Relaxed surfaces of Cs2CuBiCl6 (Fm-3m)

Miller indices refer to the conventional cell with roughly a = 10.4 Å. A slab's termination, or an adsorbate's site, needn't be the most stable one. Unless it was free, the lattice is the bulk crystal's, which may come from another functional.

A (111) slab (6 Bi, 36 Cl, 12 Cs and 6 Cu atoms), relaxed in r2SCAN with the first 38 atoms held:
60
Lattice="7.4206 0 0 0 12.8528 0 0 0 34.5566" pbc="T T F"
Cs 0 0 12.734
Cs 3.71 6.426 12.734
Cl 1.779 3.257 12.796
Cl 5.642 3.257 12.796
Cl 0 6.338 12.796
Cl 1.931 9.684 12.796
Cl 5.489 9.684 12.796
Cl 3.71 12.765 12.796
Cu 0 4.284 14.249
Cu 3.71 10.711 14.249
Cl 0 2.23 15.701
Cl 1.779 5.311 15.701
Cl 5.642 5.311 15.701
Cl 3.71 8.657 15.701
Cl 1.931 11.738 15.701
Cl 5.489 11.738 15.701
Cs 3.71 2.142 15.764
Cs 0 8.569 15.764
Bi 0 0 17.278
Bi 3.71 6.426 17.278
Cs 0 4.284 18.793
Cs 3.71 10.711 18.793
Cl 1.931 1.115 18.855
Cl 5.489 1.115 18.855
Cl 3.71 4.196 18.855
Cl 1.779 7.541 18.855
Cl 5.642 7.541 18.855
Cl 0 10.623 18.855
Cu 3.71 2.142 20.308
Cu 0 8.569 20.308
Cs 0 0 21.822
Cl 3.71 0.088 21.76
Cl 1.931 3.169 21.76
Cl 5.489 3.169 21.76
Cs 3.71 6.426 21.822
Cl 0 6.514 21.76
Cl 1.779 9.596 21.76
Cl 5.642 9.596 21.76
Cl 0 10.555 9.196
Cl 1.845 1.093 9.449
Cl 5.576 1.093 9.449
Cu 0 12.718 9.371
Cs 0 4.349 9.725
Cl 3.71 4.323 9.724
Cl 1.885 7.397 9.717
Cl 5.535 7.397 9.717
Cs 3.71 10.567 9.825
Bi 0 8.479 11.149
Bi 3.71 2.206 11.206
Bi 0 4.373 23.407
Bi 3.71 10.646 23.35
Cs 3.71 2.286 24.731
Cl 1.885 5.455 24.839
Cl 5.535 5.455 24.839
Cs 0 8.504 24.832
Cl 3.71 8.53 24.833
Cl 1.845 11.76 25.107
Cl 5.576 11.76 25.107
Cu 0 0.135 25.185
Cl 0 2.298 25.361

A (111) slab (3 Bi, 18 Cl, 6 Cs and 3 Cu atoms), relaxed in r2SCAN with the first 15 atoms held:
30
Lattice="7.4206 0 0 -3.7103 6.4264 0 0 0 33.1041" pbc="T T F"
Cs 0 0 12.734
Cl -1.779 3.257 12.796
Cl 1.779 3.257 12.796
Cl 0 6.338 12.796
Cu 0 4.284 14.249
Cl 0 2.23 15.701
Cl -1.779 5.311 15.701
Cl 1.779 5.311 15.701
Cs 3.71 2.142 15.764
Bi 0 0 17.278
Cs 0 4.284 18.793
Cl 1.931 1.115 18.855
Cl 5.489 1.115 18.855
Cl 3.71 4.196 18.855
Cu 3.71 2.142 20.308
Cu 0 0 9.36
Cl 1.897 1.095 9.385
Cl 5.523 1.095 9.385
Cl 3.71 4.236 9.385
Cs 0 4.284 9.756
Bi 3.71 2.142 11.298
Cl 3.71 0.104 21.643
Cl 1.945 3.161 21.643
Cl 5.475 3.161 21.643
Cs 0 0 21.952
Bi 0 4.284 23.434
Cs 3.71 2.142 24.71
Cl 0 2.123 24.848
Cl -1.872 5.365 24.848
Cl 1.872 5.365 24.848

A (210) slab (5 Bi, 30 Cl, 10 Cs and 5 Cu atoms), relaxed in r2SCAN with the first 14 atoms held:
50
Lattice="10.4942 0 0 -5.2471 11.7329 0 0 0 28.2094" pbc="T T F"
Cs -2.624 5.866 12.931
Cs 2.624 5.866 12.931
Cl 0 11.636 12.883
Cl 0 0.097 12.98
Cl 0 8.261 14.008
Cu 0 2.347 14.105
Cl 2.516 2.347 14.105
Bi 5.247 2.347 14.105
Cl 7.979 2.347 14.105
Cl 5.247 8.165 14.201
Cl 0 4.597 15.23
Cl 5.247 4.79 15.326
Cs -2.624 10.56 15.278
Cs 2.624 10.56 15.278
Cl 0.113 2.09 8.192
Cs -2.623 8.28 8.466
Cl 7.727 4.533 8.667
Cl -0.155 10.625 9.031
Bi 0.14 4.439 9.179
Cl 5.369 10.489 9.347
Cl 2.666 4.408 9.482
Cu 6.129 4.891 10.091
Cs 7.802 0.835 10.309
Cu 0.656 9.121 10.386
Cl 5.218 6.887 10.485
Cl -0.083 6.967 10.466
Cs 2.671 0.943 10.581
Cl 5.356 3.359 11.541
Cl -0.218 3.478 11.517
Cl 2.456 9.304 11.72
Cl -2.634 9.295 11.802
Bi 5.241 9.333 11.787
Cl -2.613 7.131 16.408
Bi 0.006 7.093 16.423
Cl 2.791 7.122 16.489
Cl 0.218 1.215 16.692
Cl 5.138 1.334 16.669
Cs 7.823 3.751 17.628
Cl 0.029 9.539 17.725
Cl 5.33 9.459 17.744
Cu 4.591 7.305 17.823
Cs 2.693 3.858 17.9
Cu -0.882 11.535 18.118
Cl 7.829 0.285 18.727
Cl -0.122 5.937 18.863
Bi 10.354 0.254 19.03
Cl 5.402 5.801 19.179
Cl 2.767 0.16 19.543
Cs -2.625 8.146 19.743
Cl -0.113 2.604 20.017

A (100) slab (3 Bi, 18 Cl, 6 Cs and 3 Cu atoms), relaxed in r2SCAN with the first 10 atoms held:
30
Lattice="7.4206 0 0 0 7.4206 0 0 0 29.6057" pbc="T T F"
Cl 3.71 3.71 13.437
Cs 3.71 0 13.545
Cs 0 3.71 13.545
Cl 0 0 13.653
Cu 0 0 16.169
Cl 1.779 1.779 16.169
Cl 5.642 1.779 16.169
Bi 3.71 3.71 16.169
Cl 1.779 5.642 16.169
Cl 5.642 5.642 16.169
Cl 3.648 3.71 7.796
Cl 0.029 0 8.131
Cs 0.178 3.71 8.377
Cs 3.728 7.42 8.416
Cu 4.365 3.708 9.868
Cl 1.884 1.873 10.823
Cl 5.456 1.939 10.812
Cl 1.884 5.547 10.824
Cl 5.458 5.479 10.81
Bi 0.05 -0.001 10.889
Cs 7.356 3.631 18.766
Cl 3.669 3.797 18.821
Cs 3.791 7.404 18.884
Cl 0.176 7.326 19.025
Cl 5.533 1.777 21.315
Cl 2 1.976 21.355
Cl 5.899 5.376 21.456
Bi 7.352 0.027 21.599
Cu 2.247 4.036 21.608
Cl 2.435 6.088 21.934

A (211) slab (5 Bi, 30 Cl, 10 Cs and 5 Cu atoms), relaxed in r2SCAN with the first 14 atoms held:
50
Lattice="7.4206 0 0 0 18.1766 0 0 0 27.1787" pbc="T T F"
Cl 1.779 7.511 12.474
Cl 5.642 7.511 12.474
Cl 1.931 16.724 12.562
Cl 5.489 16.724 12.562
Cl 0 4.606 13.501
Cu 3.71 0 13.589
Cs 3.71 4.544 13.589
Bi 3.71 9.088 13.589
Cs 3.71 13.632 13.589
Cl 0 13.57 13.677
Cl 1.931 1.452 14.616
Cl 5.489 1.452 14.616
Cl 1.779 10.665 14.704
Cl 5.642 10.665 14.704
Cl 1.876 1.309 8.173
Cl 5.545 1.309 8.173
Bi 3.71 2.868 9.021
Cl 0 7.901 9.053
Cs 3.71 16.664 9.258
Cl 0 16.705 9.36
Cs 3.71 7.42 9.471
Cu 0 5.898 9.899
Cl 1.789 13.547 10.053
Cl 5.631 13.547 10.053
Cl 1.818 4.579 10.261
Cl 5.602 4.579 10.261
Cu 3.71 12.579 10.425
Cl 3.71 10.488 11.176
Cs 0 1.632 11.262
Cl 3.71 1.603 11.292
Cs 0 10.462 11.547
Bi 0 15.151 11.477
Cs 0 7.714 15.631
Bi 0 3.026 15.701
Cs 0 16.544 15.916
Cl 3.71 16.573 15.887
Cl 3.71 7.689 16.003
Cu 3.71 5.597 16.754
Cl 1.818 13.597 16.918
Cl 5.602 13.597 16.918
Cl 1.789 4.629 17.126
Cl 5.631 4.629 17.126
Cu 0 12.279 17.28
Cs 3.71 10.757 17.708
Cl 0 1.472 17.819
Cs 3.71 1.512 17.921
Cl 0 10.276 18.125
Bi 3.71 15.309 18.158
Cl 1.876 16.868 19.006
Cl 5.545 16.868 19.006
